Relaxed structures from a DFT study of interstitial H in amorphous InGaZnO4 of low density (4.75 g/cm³)

They can include metastable forms and reference structures, such as a clean host or a free molecule. Learned potentials proposed many of the starting structures, and made any amorphous part.

A periodic cell (Ga24HIn24O96Zn24, charge -1), relaxed in r2SCAN:
169
Lattice="13.7357 0 0 0 13.7357 0 0 0 13.7357" pbc="T T T"
Ga 9.725 1.869 0.069
O 13.098 3.245 0.06
O 9.241 9.602 0.122
O 7.905 1.273 0.227
Ga 9.377 5.072 0.158
O 12.299 10.079 0.162
Ga 13.154 11.692 0.22
O 6.639 7.47 0.269
O 9.143 12.513 0.325
Ga 6.307 5.689 0.466
Zn 2.751 9.396 0.499
O 10.197 3.516 0.822
O 6.424 11.907 0.775
Zn 5.214 8.461 0.868
O 11.999 12.934 0.911
In 1.382 3.256 1.037
Zn 8.363 8.082 0.953
O 1.076 11.63 0.986
In 4.289 1.897 1.091
O 2.035 5.359 1.236
O 9.162 6.381 1.419
O 1.06 8.929 1.381
O 4.022 13.531 1.422
O 0.636 0.976 1.548
Ga 12.017 3.828 1.481
In 8.368 10.973 1.497
Zn 2.061 13.282 1.527
O 11.792 5.643 1.725
In 0.223 6.259 1.726
O 4.202 9.608 1.928
O 9.884 1.059 1.995
Zn 7.868 0.888 2.187
O 6.351 5.419 2.313
Ga 10.742 13.218 2.26
O 2.821 2.691 2.404
O 0.096 4.126 2.452
O 7.763 9.264 2.478
Zn 5.495 12.346 2.537
Ga 10.357 6.092 2.8
In 0.94 10.504 2.846
O 5.347 2.682 2.853
O 8.136 2.734 2.864
O 9.796 11.766 2.874
O 11.684 2.804 3.011
Ga 6.755 3.824 3.121
O 6.636 13.714 3.229
Zn 0.078 0.188 3.348
Zn 3.712 4.031 3.276
Ga 9.883 2.711 3.409
O 0.022 7.056 3.538
O 1.51 12.588 3.451
O 12.762 10.176 3.559
O 11.998 13.179 3.667
O 10.547 7.611 3.779
Zn 12.371 8.349 3.848
Ga 4.077 9.658 3.752
O 9.768 4.688 3.913
In 5.915 6.618 4.004
Zn 8.759 8.669 3.976
O 4.632 11.428 3.998
Zn 5.524 1.132 4.219
In 13.31 3.274 4.226
O 4.183 5.431 4.32
O 2.297 9.962 4.38
In 11.141 11.163 4.357
O 7.846 7.012 4.567
O 4.653 8.148 4.626
O 3.77 0.59 4.949
O 10.015 1.649 4.934
O 6.83 4.557 4.883
In 3.004 12.381 4.927
O 13.582 1.37 4.981
Zn 11.578 0.499 5.215
Ga 8.588 5.37 5.202
Ga 0.084 6.538 5.307
O 9.827 9.728 5.274
Zn 3.451 6.711 5.536
O 13.577 4.715 5.612
O 12.568 7.776 5.813
O 1.659 7.269 5.864
O 5.67 1.984 6.03
In 10.586 7.889 6.184
O 11.143 12.044 6.212
Zn 1.863 9.695 6.288
Ga 6.615 3.482 6.438
Ga 3.81 1.558 6.504
O 9.528 6.171 6.57
O 8.461 3.726 6.672
O 2.531 11.52 6.726
Zn 0.349 0.94 6.834
In 9.785 2.159 6.903
O 11.493 0.857 7.173
Zn 10.117 10.641 7.182
O 2.355 0.64 7.384
Zn 13.161 4.145 7.448
O 3.409 2.995 7.542
O 3.638 6.327 7.486
O 13.604 12.935 7.63
O 11.214 3.635 7.656
Ga 11.784 12.843 7.822
O 10.252 8.925 7.906
O 6.098 4.229 8.005
In 1.736 7.033 7.977
O 1.422 9.088 7.993
O 0.042 2.403 8.2
In 9.731 5.022 8.249
O 13.711 5.821 8.187
In 1.76 12.49 8.403
In 4.094 4.695 8.599
O 10.42 11.884 8.7
O 9.563 1.677 8.954
In 2.052 2.212 9.009
In 11.769 1.995 9.093
O 10.847 6.287 9.488
O 2.232 4.29 9.642
Ga 12.692 6.391 9.586
Ga 6.775 3.842 9.706
O 12.719 8.236 9.695
O 8.485 4.489 9.818
In 10.562 8.416 9.922
O 11.846 13.693 9.902
O 1.58 0.321 10.011
In 0.809 9.188 10.024
O 1.479 11.211 10.021
O 1.776 7.251 10.083
O 6.834 2.034 10.274
Ga 10.356 12.543 10.38
Ga 8.624 1.495 10.496
O 5.215 4.498 10.456
H 9.121 9.245 10.473
O 11.598 3.273 10.645
Zn 13.551 0.008 10.743
O 3.558 1.971 10.763
Ga 1.505 5.589 10.774
Zn 9.947 4.142 11.136
O 13.39 5.449 11.114
O 8.882 13.473 11.109
Zn 5.312 1.173 11.223
O 0.366 1.726 11.848
Zn 13.023 3.558 11.829
O 10.813 11.429 11.802
Ga 2.213 1.181 11.86
O 8.982 2.575 12.001
In 4.031 3.74 12.027
O 11.247 8.308 11.994
O 5.792 13.208 11.957
O 0.805 9.628 12.143
In 1.762 11.554 12.059
O 2.483 5.162 12.235
O 10.415 5.435 12.465
O 13.616 12.736 12.471
Zn 11.902 6.581 12.566
O 2.73 13.345 12.64
Ga 10.713 9.81 12.823
Zn 7.205 2.843 12.945
In 7.575 13.149 12.943
O 11.12 1.037 12.95
O 5.375 2.287 13.001
O 3.443 10.702 12.985
Zn 10.712 12.894 13.048
O 2.693 2.415 13.335
In 4.543 12.35 13.409
O 7.623 4.636 13.479
In 13.097 0.985 13.618
O 13.418 7.063 13.611
Ga 13.71 8.851 13.579
O 4.691 4.987 13.712
Ga 3.146 6.066 13.713
O 3.63 7.764 13.673

A periodic cell (Ga24HIn24O96Zn24, charge -1), relaxed in HSE06:
169
Lattice="13.7357 0 0 0 13.7357 0 0 0 13.7357" pbc="T T T"
Ga 9.728 1.854 0.08
O 13.097 3.233 0.072
O 9.247 9.607 0.104
O 12.306 10.095 0.125
O 7.913 1.255 0.227
Ga 9.363 5.058 0.167
Ga 13.176 11.694 0.219
O 6.635 7.455 0.268
O 9.135 12.5 0.302
Ga 6.299 5.681 0.479
Zn 2.75 9.408 0.51
O 10.196 3.506 0.812
Zn 5.191 8.451 0.818
O 6.424 11.906 0.765
Zn 8.359 8.085 0.934
O 12.006 12.925 0.9
In 1.381 3.259 1.037
O 1.065 11.64 1.037
In 4.279 1.899 1.085
O 1.975 5.364 1.163
O 9.169 6.382 1.411
O 1.052 8.963 1.381
O 4.018 13.541 1.398
Ga 12.006 3.812 1.482
In 8.389 10.968 1.48
O 0.631 0.969 1.558
Zn 2.061 13.278 1.568
O 11.782 5.621 1.738
In 0.19 6.242 1.718
O 4.201 9.575 1.935
O 9.892 1.044 1.994
Zn 7.884 0.883 2.197
O 6.338 5.412 2.328
Ga 10.759 13.214 2.254
O 2.833 2.71 2.383
O 0.096 4.108 2.456
O 7.79 9.276 2.463
Zn 5.513 12.34 2.532
Ga 10.347 6.093 2.801
O 5.357 2.671 2.858
O 8.144 2.739 2.857
In 0.931 10.505 2.872
O 9.816 11.758 2.855
O 11.664 2.821 3.024
Ga 6.76 3.819 3.128
O 6.648 13.705 3.237
Zn 3.749 4.002 3.304
Zn 0.084 0.179 3.372
Ga 9.874 2.731 3.438
O 0.009 7.042 3.523
O 1.523 12.587 3.488
O 12.762 10.175 3.588
O 11.996 13.178 3.666
O 10.533 7.61 3.774
Ga 4.072 9.644 3.75
O 9.751 4.702 3.922
Zn 12.364 8.34 3.852
In 5.908 6.603 4.022
Zn 8.745 8.666 3.982
O 4.628 11.415 3.988
Zn 5.549 1.121 4.243
In 13.299 3.266 4.22
O 4.201 5.409 4.349
O 2.297 9.959 4.391
In 11.134 11.162 4.354
O 7.823 7.011 4.586
O 4.654 8.135 4.622
O 6.843 4.539 4.889
In 3.033 12.383 4.933
O 3.794 0.58 4.976
O 13.574 1.379 4.981
O 10.002 1.666 4.956
Zn 11.55 0.492 5.213
Ga 8.582 5.381 5.219
Ga 0.07 6.513 5.289
O 9.829 9.729 5.275
O 13.531 4.698 5.602
Zn 3.461 6.694 5.559
O 12.549 7.741 5.799
O 1.65 7.18 5.864
O 5.691 1.973 6.055
In 10.585 7.896 6.188
O 11.129 12.065 6.192
Zn 1.886 9.751 6.315
Ga 6.627 3.478 6.449
Ga 3.83 1.551 6.524
O 9.52 6.188 6.582
O 8.467 3.732 6.682
O 2.557 11.559 6.74
Zn 0.336 0.953 6.841
In 9.791 2.175 6.919
O 11.496 0.869 7.177
Zn 10.089 10.66 7.175
O 2.356 0.657 7.389
Zn 13.151 4.154 7.454
O 3.645 6.336 7.515
O 3.431 2.988 7.554
O 13.602 12.929 7.619
O 11.2 3.643 7.68
Ga 11.782 12.852 7.804
O 10.281 8.943 7.894
O 6.1 4.233 8.005
In 1.731 7.025 7.964
O 1.423 9.071 7.979
O 0.037 2.41 8.208
O 13.712 5.824 8.2
In 9.737 5.043 8.256
In 1.755 12.518 8.406
In 4.102 4.696 8.6
O 10.416 11.909 8.682
O 9.562 1.67 8.952
In 2.051 2.221 8.999
In 11.763 1.997 9.098
O 10.862 6.303 9.478
O 2.235 4.288 9.61
Ga 12.706 6.404 9.602
Ga 6.781 3.85 9.7
O 12.731 8.245 9.715
O 8.493 4.49 9.809
In 10.565 8.421 9.901
O 11.849 13.702 9.9
O 1.567 0.339 9.994
In 0.825 9.184 10.013
O 1.509 11.202 9.998
O 1.771 7.249 10.064
O 6.835 2.04 10.262
H 9.119 9.258 10.434
Ga 10.353 12.558 10.363
Ga 8.616 1.492 10.489
O 5.22 4.491 10.452
O 11.598 3.256 10.653
Ga 1.516 5.581 10.745
Zn 13.549 0.016 10.761
O 3.552 1.982 10.768
Zn 9.946 4.127 11.146
O 13.415 5.435 11.103
O 8.878 13.474 11.096
Zn 5.31 1.174 11.21
Zn 13.023 3.561 11.834
O 10.809 11.445 11.781
Ga 2.216 1.186 11.862
O 0.37 1.713 11.87
O 8.975 2.559 11.999
In 4.047 3.739 12.028
O 11.206 8.323 11.971
In 1.787 11.549 12.025
O 5.803 13.213 11.957
O 0.822 9.632 12.134
O 2.522 5.168 12.186
O 10.396 5.429 12.476
O 13.652 12.724 12.475
Zn 11.838 6.626 12.604
O 2.76 13.336 12.577
Ga 10.71 9.832 12.799
In 7.577 13.144 12.937
O 11.132 1.035 12.97
O 5.369 2.289 13.009
Zn 7.209 2.827 12.96
O 3.443 10.721 12.996
Zn 10.715 12.893 13.049
O 2.689 2.417 13.339
In 4.547 12.363 13.395
O 7.611 4.62 13.507
In 13.105 0.981 13.629
O 13.362 7.096 13.64
Ga 13.72 8.868 13.577
O 4.68 4.996 13.716
Ga 3.131 6.066 13.682
O 3.6 7.766 13.652

A periodic cell (Ga24HIn24O96Zn24, charge -1), relaxed in r2SCAN:
169
Lattice="13.7357 0 0 0 13.7357 0 0 0 13.7357" pbc="T T T"
O 13.099 3.248 0.047
Ga 9.741 1.871 0.062
O 9.242 9.608 0.109
O 7.928 1.267 0.229
Ga 9.354 5.051 0.169
Ga 13.12 11.677 0.178
O 6.639 7.473 0.291
O 9.145 12.516 0.376
Ga 6.3 5.692 0.479
Zn 2.731 9.401 0.469
O 10.203 3.511 0.839
Zn 5.192 8.465 0.819
O 6.433 11.889 0.783
O 1.043 11.579 0.948
O 11.993 12.902 0.93
In 1.396 3.351 0.978
Zn 8.367 8.093 0.972
In 4.268 1.895 1.099
O 1.957 5.459 1.12
O 1.027 8.879 1.329
O 9.145 6.377 1.413
O 4.026 13.529 1.44
O 0.64 0.948 1.542
Ga 12.033 3.846 1.473
In 8.401 10.96 1.531
Zn 2.051 13.25 1.462
In 0.16 6.353 1.641
O 11.777 5.659 1.702
O 4.17 9.584 1.901
O 9.918 1.045 2.007
Zn 7.905 0.87 2.19
O 6.336 5.402 2.321
Ga 10.756 13.192 2.305
O 2.803 2.757 2.373
O 0.107 4.184 2.408
O 7.824 9.258 2.526
Zn 5.515 12.339 2.539
O 8.146 2.733 2.829
Ga 10.352 6.109 2.787
In 0.907 10.471 2.822
O 5.341 2.666 2.869
O 11.717 2.821 3.014
O 9.814 11.745 2.951
Ga 6.761 3.806 3.117
O 6.668 13.697 3.232
Zn 0.089 0.152 3.318
Zn 3.743 4.014 3.308
Ga 9.898 2.733 3.372
O 1.513 12.554 3.407
O 13.732 7.089 3.488
O 12.712 10.176 3.497
Ga 4.064 9.645 3.722
O 12.004 13.171 3.726
O 10.528 7.612 3.777
O 9.768 4.696 3.893
Zn 12.323 8.357 3.854
In 5.916 6.613 4.003
O 4.631 11.409 3.977
Zn 8.787 8.665 4.061
Zn 5.546 1.108 4.215
In 13.393 3.293 4.171
O 2.281 9.937 4.339
O 4.202 5.413 4.35
In 11.14 11.132 4.458
O 7.831 7.01 4.587
O 4.647 8.143 4.603
O 3.78 0.58 4.933
O 10.014 1.669 4.897
O 6.858 4.533 4.879
In 3.002 12.373 4.889
O 13.643 1.39 4.955
Zn 11.674 0.686 5.135
Ga 8.598 5.385 5.182
Ga 0.094 6.541 5.239
O 9.841 9.649 5.443
Zn 3.455 6.722 5.527
O 13.622 4.721 5.578
O 1.656 7.281 5.821
O 12.584 7.765 5.8
O 5.7 1.955 6.028
In 10.645 7.857 6.342
Zn 1.866 9.679 6.251
Ga 6.627 3.468 6.433
O 11.48 11.671 6.378
Ga 3.844 1.544 6.493
O 9.531 6.154 6.58
O 8.472 3.682 6.682
O 2.513 11.511 6.684
Zn 0.403 0.936 6.816
In 9.757 2.076 6.885
O 11.464 0.777 7.095
O 2.404 0.623 7.389
Zn 13.162 4.13 7.402
Zn 10.332 10.473 7.426
O 3.425 2.985 7.513
O 3.607 6.321 7.461
O 11.226 3.559 7.59
O 13.652 13.007 7.722
Ga 11.824 12.815 7.809
In 1.683 6.99 7.929
O 6.097 4.226 7.989
O 1.442 9.063 7.959
O 0.058 2.394 8.166
In 9.714 4.911 8.205
O 13.653 5.813 8.17
O 10.617 8.781 8.214
In 1.815 12.49 8.395
In 4.094 4.698 8.567
O 10.336 11.979 8.67
O 9.573 1.651 8.95
In 2.074 2.199 8.995
In 11.782 1.982 9.052
H 12.188 8.579 9.149
O 10.82 6.086 9.545
O 2.228 4.273 9.576
Ga 12.627 6.297 9.607
Ga 6.758 3.841 9.699
O 12.904 8.167 9.691
O 8.48 4.426 9.803
O 11.853 13.701 9.882
O 1.608 0.319 10.033
O 1.866 7.214 10.038
In 9.514 7.923 10.002
In 1.044 9.173 10.016
O 1.662 11.195 10.01
O 6.829 2.039 10.289
O 5.203 4.507 10.437
Ga 10.323 12.616 10.355
Ga 8.629 1.54 10.504
O 11.607 3.231 10.632
Zn 13.553 0.047 10.727
Ga 1.527 5.559 10.723
O 3.575 1.97 10.767
Zn 9.984 4.171 11.097
O 13.436 5.412 11.075
O 8.863 13.52 11.13
Zn 5.322 1.164 11.233
O 10.905 8.345 11.704
O 0.371 1.727 11.849
Zn 13.026 3.566 11.814
O 10.725 11.475 11.766
Ga 2.219 1.191 11.861
O 9.002 2.603 12.015
In 4.063 3.736 12.028
O 5.797 13.203 11.975
O 0.871 9.622 12.096
In 1.773 11.592 12.055
O 2.511 5.151 12.181
O 13.607 12.726 12.441
O 10.371 5.441 12.471
Zn 11.676 6.778 12.52
Ga 10.641 9.828 12.694
O 2.709 13.374 12.708
O 11.134 1.026 12.956
O 5.38 2.282 13.02
Zn 7.214 2.829 12.951
O 3.442 10.725 12.985
In 7.586 13.142 12.961
Zn 10.697 12.892 13.068
O 2.699 2.438 13.328
In 4.556 12.352 13.43
O 7.601 4.622 13.501
O 13.242 7.134 13.521
Ga 13.719 8.875 13.507
In 13.107 0.99 13.621
Ga 3.145 6.105 13.638
O 3.628 7.803 13.571
O 4.677 5.013 13.711
O 12.27 10.064 13.721

A periodic cell (Ga24HIn24O96Zn24, charge -1), relaxed in HSE06:
169
Lattice="13.7357 0 0 0 13.7357 0 0 0 13.7357" pbc="T T T"
Ga 9.745 1.861 0.065
O 13.107 3.235 0.056
O 9.253 9.614 0.1
O 7.937 1.251 0.228
Ga 9.339 5.034 0.164
Ga 13.147 11.679 0.187
O 6.632 7.461 0.292
O 9.131 12.504 0.361
Ga 6.291 5.686 0.49
Zn 2.722 9.408 0.48
O 10.204 3.504 0.825
Zn 5.167 8.461 0.762
O 6.427 11.89 0.771
O 11.999 12.888 0.928
In 1.399 3.368 0.972
O 1.899 5.473 1.048
Zn 8.359 8.096 0.959
O 1.037 11.581 1.008
In 4.257 1.897 1.09
O 1.01 8.901 1.324
O 9.146 6.373 1.39
O 4.017 13.541 1.415
Ga 12.027 3.832 1.468
In 8.425 10.954 1.52
Zn 2.052 13.237 1.523
O 0.633 0.926 1.558
In 0.126 6.349 1.627
O 11.773 5.638 1.704
O 4.161 9.542 1.907
O 9.924 1.031 2.011
Zn 7.92 0.867 2.198
O 2.818 2.784 2.345
O 6.322 5.396 2.334
Ga 10.774 13.189 2.308
O 0.11 4.166 2.407
O 7.84 9.273 2.514
Zn 5.534 12.332 2.533
O 8.155 2.737 2.825
Ga 10.341 6.108 2.768
O 5.352 2.657 2.871
In 0.9 10.46 2.851
O 9.835 11.735 2.937
O 11.7 2.835 3.017
Ga 6.767 3.802 3.124
O 6.678 13.689 3.237
Zn 0.094 0.14 3.348
Zn 3.779 3.997 3.321
Ga 9.892 2.748 3.397
O 13.72 7.073 3.474
O 12.723 10.165 3.547
O 1.525 12.547 3.454
O 10.511 7.625 3.719
Ga 4.059 9.629 3.721
O 12.003 13.168 3.732
O 9.756 4.711 3.89
Zn 12.305 8.336 3.856
In 5.911 6.601 4.018
O 4.625 11.395 3.963
Zn 8.784 8.655 4.057
Zn 5.571 1.1 4.235
In 13.38 3.285 4.159
O 4.223 5.396 4.376
O 2.282 9.928 4.352
In 11.134 11.121 4.454
O 7.81 7.01 4.601
O 4.649 8.131 4.601
O 10.011 1.689 4.919
O 6.879 4.516 4.885
In 3.034 12.374 4.899
O 3.807 0.569 4.957
O 13.63 1.4 4.956
Zn 11.656 0.68 5.138
Ga 8.601 5.401 5.187
Ga 0.077 6.512 5.222
O 9.851 9.634 5.441
Zn 3.461 6.707 5.545
O 13.582 4.698 5.566
O 1.643 7.197 5.822
O 12.547 7.71 5.782
O 5.721 1.948 6.049
Zn 1.891 9.732 6.278
Ga 6.644 3.464 6.442
In 10.645 7.873 6.388
O 11.414 11.719 6.356
Ga 3.864 1.537 6.51
O 9.536 6.164 6.581
O 8.481 3.684 6.701
O 2.547 11.546 6.702
Zn 0.386 0.946 6.826
In 9.768 2.093 6.904
O 11.474 0.796 7.104
O 2.403 0.637 7.39
Zn 13.156 4.138 7.405
Zn 10.294 10.503 7.421
O 3.449 2.976 7.524
O 3.615 6.327 7.485
O 11.217 3.566 7.617
O 13.648 12.986 7.693
Ga 11.819 12.826 7.797
In 1.683 6.984 7.919
O 1.446 9.049 7.949
O 6.1 4.225 7.989
O 0.055 2.4 8.175
In 9.72 4.933 8.209
O 13.662 5.815 8.179
O 10.615 8.821 8.219
In 1.807 12.517 8.396
In 4.106 4.697 8.565
O 10.346 12.001 8.674
O 9.576 1.638 8.95
In 2.076 2.208 8.983
In 11.78 1.988 9.061
H 12.185 8.587 9.189
O 2.24 4.271 9.549
O 10.833 6.096 9.531
Ga 12.634 6.3 9.615
Ga 6.765 3.845 9.694
O 12.912 8.171 9.702
O 8.49 4.418 9.791
O 11.864 13.718 9.887
O 1.596 0.339 10.009
O 1.862 7.217 10.021
In 9.444 7.94 9.987
In 1.052 9.17 10.004
O 1.672 11.191 9.987
O 6.832 2.044 10.282
O 5.21 4.5 10.433
Ga 10.332 12.637 10.354
Ga 8.626 1.538 10.5
O 11.608 3.216 10.645
Ga 1.542 5.554 10.692
Zn 13.557 0.048 10.751
O 3.572 1.98 10.769
Zn 9.987 4.166 11.099
O 13.464 5.391 11.055
O 8.864 13.523 11.127
Zn 5.32 1.163 11.219
O 10.87 8.375 11.686
Zn 13.031 3.566 11.818
O 10.731 11.499 11.761
Ga 2.226 1.197 11.858
O 0.38 1.711 11.872
O 9 2.591 12.014
In 4.078 3.737 12.026
In 1.8 11.586 12.022
O 5.81 13.207 11.974
O 2.547 5.155 12.136
O 0.882 9.625 12.084
O 10.351 5.442 12.474
Zn 11.6 6.83 12.546
O 13.651 12.714 12.454
O 2.75 13.363 12.63
Ga 10.642 9.853 12.679
O 11.151 1.022 12.984
O 5.372 2.286 13.026
Zn 7.216 2.813 12.963
O 3.439 10.742 13.001
In 7.587 13.137 12.956
Zn 10.7 12.891 13.085
O 2.693 2.442 13.328
In 4.559 12.366 13.414
O 7.585 4.605 13.522
O 13.186 7.164 13.537
O 3.597 7.808 13.541
Ga 13.717 8.886 13.496
In 13.121 0.987 13.637
Ga 3.132 6.108 13.605
O 4.665 5.026 13.714
O 12.28 10.083 13.695

A periodic cell (Ga24HIn24O96Zn24, charge -1), relaxed in r2SCAN:
169
Lattice="13.7357 0 0 0 13.7357 0 0 0 13.7357" pbc="T T T"
Ga 9.763 1.877 0.041
O 13.126 3.248 0.045
O 12.305 10.079 0
Ga 9.355 5.045 0.14
O 9.285 9.589 0.061
O 7.953 1.264 0.211
Ga 13.161 11.689 0.191
O 6.643 7.466 0.257
O 9.17 12.504 0.331
Ga 6.307 5.688 0.468
Zn 2.749 9.411 0.475
O 10.229 3.521 0.806
Zn 5.206 8.464 0.808
O 6.458 11.901 0.774
Zn 8.374 8.087 0.915
O 12.022 12.914 0.926
In 1.414 3.362 0.98
O 1.077 11.58 0.97
In 4.28 1.893 1.092
O 1.976 5.468 1.129
O 9.155 6.378 1.376
O 1.051 8.876 1.355
O 4.044 13.53 1.442
O 0.663 0.947 1.548
Ga 12.054 3.851 1.463
In 8.433 10.958 1.489
Zn 2.076 13.25 1.498
O 11.796 5.666 1.666
In 0.185 6.364 1.668
O 4.192 9.579 1.9
O 9.937 1.052 1.989
Zn 7.92 0.867 2.172
O 6.341 5.399 2.311
Ga 10.784 13.206 2.299
O 2.815 2.75 2.37
O 0.121 4.194 2.413
O 7.816 9.258 2.452
Zn 5.541 12.332 2.538
Ga 10.365 6.108 2.746
O 8.159 2.733 2.801
In 0.917 10.474 2.842
O 5.352 2.663 2.865
O 9.831 11.756 2.913
O 11.729 2.832 3.005
Ga 6.773 3.802 3.104
O 6.689 13.698 3.224
Zn 0.11 0.17 3.329
Zn 3.754 4.005 3.304
Ga 9.908 2.734 3.357
O 1.523 12.56 3.43
O 13.703 7.088 3.515
O 12.721 10.182 3.499
O 10.52 7.609 3.732
Ga 4.074 9.646 3.72
O 12.02 13.177 3.727
O 9.771 4.697 3.849
Zn 12.298 8.371 3.856
In 5.91 6.608 3.994
Zn 8.78 8.672 3.985
O 4.647 11.406 3.974
Zn 5.56 1.1 4.21
In 13.388 3.327 4.185
O 4.201 5.41 4.344
O 2.296 9.944 4.352
In 11.134 11.137 4.442
O 7.829 7.022 4.549
O 4.641 8.136 4.596
O 3.798 0.563 4.932
O 10.028 1.676 4.884
O 6.878 4.528 4.869
In 3.017 12.357 4.905
O 13.652 1.416 4.954
Zn 11.691 0.706 5.122
Ga 8.603 5.399 5.129
Ga 0.054 6.577 5.281
O 9.818 9.669 5.333
Zn 3.429 6.725 5.496
O 13.615 4.747 5.601
O 1.639 7.311 5.827
O 12.521 7.788 5.816
O 5.707 1.956 6.017
In 10.56 7.893 6.309
Zn 1.861 9.664 6.271
Ga 6.644 3.46 6.428
O 11.437 11.639 6.383
Ga 3.854 1.536 6.486
O 9.543 6.118 6.529
O 8.478 3.643 6.696
O 2.527 11.49 6.7
Zn 0.409 0.941 6.814
In 9.772 2.059 6.882
O 11.481 0.768 7.082
O 2.409 0.616 7.379
Zn 13.173 4.156 7.429
O 3.618 6.304 7.425
Zn 10.239 10.499 7.43
O 3.439 2.975 7.51
O 11.245 3.552 7.586
O 13.661 12.995 7.695
Ga 11.835 12.797 7.782
In 1.718 6.985 7.934
O 6.108 4.23 7.979
O 1.413 9.047 7.983
O 10.145 8.78 8.121
O 0.071 2.404 8.164
In 9.728 4.907 8.172
O 13.651 5.867 8.173
In 1.819 12.484 8.398
In 4.107 4.694 8.555
O 10.355 11.999 8.675
O 9.598 1.64 8.948
In 11.799 1.982 9.05
In 2.087 2.196 8.988
O 10.826 6.108 9.509
O 2.238 4.276 9.559
Ga 12.631 6.323 9.62
Ga 6.774 3.852 9.688
O 8.499 4.437 9.784
O 12.946 8.152 9.943
O 11.883 13.718 9.89
O 1.623 0.315 10.024
O 1.951 7.199 10.035
In 9.447 7.888 10.014
O 1.699 11.183 10.014
In 1.102 9.151 10.051
O 6.848 2.052 10.289
O 5.216 4.512 10.428
Ga 10.355 12.641 10.354
Ga 8.649 1.551 10.498
O 11.62 3.234 10.632
H 12.242 8.456 10.589
Zn 13.576 0.048 10.735
Ga 1.542 5.556 10.718
O 3.589 1.976 10.759
Zn 10.006 4.192 11.073
O 13.455 5.385 11.066
O 8.887 13.532 11.125
Zn 5.336 1.167 11.222
O 11.074 8.392 11.662
O 0.396 1.729 11.847
Zn 13.057 3.553 11.801
O 10.779 11.489 11.752
Ga 2.242 1.198 11.86
O 9.025 2.619 12.005
In 4.08 3.741 12.022
O 5.816 13.206 11.958
O 0.915 9.633 12.13
In 1.811 11.601 12.053
O 2.513 5.139 12.185
O 10.346 5.495 12.437
O 13.648 12.732 12.451
Zn 11.704 6.756 12.573
Ga 10.697 9.85 12.682
O 2.751 13.381 12.69
O 11.166 1.034 12.947
Zn 7.227 2.821 12.934
In 7.607 13.145 12.937
O 5.392 2.28 13.013
O 3.473 10.731 12.992
Zn 10.734 12.902 13.06
O 2.714 2.441 13.327
In 4.584 12.363 13.428
O 7.603 4.613 13.487
O 13.273 7.142 13.538
Ga 0.015 8.884 13.531
In 13.136 0.996 13.626
Ga 3.152 6.107 13.632
O 3.632 7.807 13.568
O 4.683 5.012 13.704
